Relaxed structures: In0.125Al0.125Ga0.75As0.625P0.375/In0.1875Al0.375Ga0.4375As on Al0.375Ga0.625As(001)

Each layer is strained to the substrate's lattice, and an alloy is one quasirandom cell.

Bulk In0.125Al0.125Ga0.75As0.625P0.375, strained in its (001) plane (2 Al, 10 As, 12 Ga, 2 In and 6 P atoms), relaxed in r2SCAN+rVV10:
32
Lattice="7.9988 0 0 0 7.9988 0 0 0 11.1934" pbc="T T T"
Ga 0.049 3.959 0.722
Ga 3.951 3.961 0.749
Al -0.001 0.03 0.78
Ga 4.003 0.037 0.795
P 6.014 0.004 2.128
P 1.989 0.111 2.062
P 1.985 3.891 2.065
As 6.015 3.999 2.125
Ga 1.952 1.998 3.458
Ga 6.046 1.951 3.509
In 1.961 6 3.46
Ga 6.046 6.052 3.518
As 3.971 1.988 4.845
P 0.028 1.985 4.85
As 4.075 6.013 4.954
P 7.926 6.014 4.955
Ga 0.046 0.031 6.245
Ga 0.002 3.968 6.198
Ga 3.945 0.036 6.314
Ga 3.994 3.965 6.272
As 6.011 0.098 7.612
As 6.015 3.901 7.613
P 1.982 0 7.669
As 1.983 4.003 7.673
Ga 1.991 1.95 9.05
Ga 6.006 1.998 9.097
In 6.005 5.999 9.118
Al 1.992 6.053 9.065
As 0 1.976 10.49
As 3.999 1.985 10.489
As 0.113 6.015 10.608
As 3.89 6.014 10.608

Bulk In0.1875Al0.375Ga0.4375As, strained in its (001) plane (6 Al, 16 As, 7 Ga and 3 In atoms), relaxed in r2SCAN+rVV10:
32
Lattice="7.9988 0 0 0 7.9988 0 0 0 11.6277" pbc="T T T"
In 0 -0.001 0.726
In 0 4.001 0.724
Ga 4.002 4.002 0.738
Ga 4.002 7.997 0.739
As 2.103 0.003 2.245
As 5.9 0.001 2.246
As 2.09 3.999 2.26
As 5.912 4 2.26
Al 2.044 1.991 3.658
Ga 5.947 1.991 3.662
Ga 2.049 6.009 3.654
Ga 5.951 6.008 3.659
As 7.997 1.906 5.002
As 0.001 6.089 5.003
As 3.994 2.001 5.136
As 3.999 6 5.134
Al 4.001 0.001 6.544
In 0.002 3.999 6.54
Ga 4.003 4.002 6.544
Al 7.996 7.997 6.53
As 2.011 0.002 7.963
As 5.986 0 7.967
As 2.11 3.999 8.058
As 5.895 3.994 8.056
Al 2.052 1.98 9.424
Al 5.947 1.978 9.429
Al 2.049 6.02 9.417
Ga 5.944 6.014 9.424
As 0.001 2 10.72
As 0.001 6 10.721
As 3.999 1.986 10.932
As 3.995 6.013 10.928

A superlattice of the two layers (10 Al, 37 As, 30 Ga, 8 In and 11 P atoms), relaxed in r2SCAN:
96
Lattice="7.9988 0 0 0 7.9988 0 0 0 34.2338" pbc="T T T"
Al 7.979 0.016 0.685
Ga 0.016 3.977 0.651
Ga 3.983 3.978 0.736
Ga 4.023 0.018 0.762
P 1.975 0.089 1.979
P 1.971 3.91 1.988
As 6.029 4.003 2.113
P 6.03 7.997 2.091
Ga 1.945 1.996 3.376
In 1.955 6.001 3.414
Ga 6.055 1.945 3.474
Ga 6.056 6.056 3.491
P 0.039 1.983 4.803
As 3.962 1.984 4.786
As 4.071 6.016 4.911
P 7.932 6.015 4.923
Ga 0.051 0.034 6.205
Ga 0.007 3.965 6.158
Ga 3.992 3.961 6.226
Ga 3.941 0.039 6.274
P 1.979 0.001 7.632
As 6.013 0.1 7.57
As 6.017 3.899 7.57
As 1.982 4.002 7.636
Ga 1.985 1.949 9.013
Al 1.986 6.054 9.028
Ga 6.012 1.998 9.06
In 6.014 5.999 9.083
As 3.995 1.984 10.435
As 0.003 1.974 10.469
As 0.119 6.018 10.592
As 3.887 6.017 10.556
Ga 3.997 0.041 11.935
Ga 0.056 3.955 11.904
Ga 3.943 3.96 11.88
Al 0.003 0.034 11.969
P 2.013 0.119 13.243
P 2.011 3.885 13.239
P 5.985 0.009 13.285
As 5.986 3.997 13.262
In 2.003 5.999 14.633
Ga 1.997 2.002 14.66
Ga 6.007 1.965 14.659
Ga 5.997 6.042 14.655
P 0.003 1.996 15.937
P 7.902 6.01 16.01
As 4.004 2.003 16.119
As 4.089 5.998 16.191
In 7.987 0.022 17.51
In 7.974 3.983 17.494
Ga 4.013 0.016 17.566
Ga 4.024 3.985 17.591
As 2.089 0.006 19.042
As 5.912 0.019 19.071
As 2.067 3.997 19.052
As 5.932 3.982 19.1
Al 2.033 1.993 20.463
Ga 5.954 1.988 20.506
Ga 2.04 6.008 20.455
Ga 5.96 6.012 20.471
As 0.008 1.906 21.835
As 0.004 6.09 21.824
As 3.982 2 21.948
As 3.996 6.001 21.936
In 0.006 4.002 23.367
Ga 3.999 4.004 23.354
Al 0.001 7.995 23.353
Al 3.997 7.997 23.355
As 2.014 0 24.783
As 5.983 0 24.78
As 2.116 3.999 24.882
As 5.89 3.993 24.873
Al 2.054 1.977 26.245
Al 5.946 1.976 26.248
Al 2.05 6.022 26.236
Ga 5.941 6.015 26.24
As 0.001 2 27.538
As 0.001 5.999 27.535
As 3.993 6.021 27.749
As 4 1.978 27.757
In 0.006 4.004 29.17
Ga 3.999 4.005 29.174
In 0 7.994 29.17
Ga 4.003 7.993 29.209
As 2.098 4 30.709
As 5.907 4.009 30.692
As 2.088 7.998 30.709
As 5.914 7.988 30.709
Al 2.034 1.995 32.111
Ga 5.956 2.005 32.087
Ga 2.039 6.004 32.121
Ga 5.96 5.993 32.128
As 7.981 1.987 33.458
As 0.002 6.004 33.499
As 4.012 1.992 33.554
As 3.998 6.003 33.594
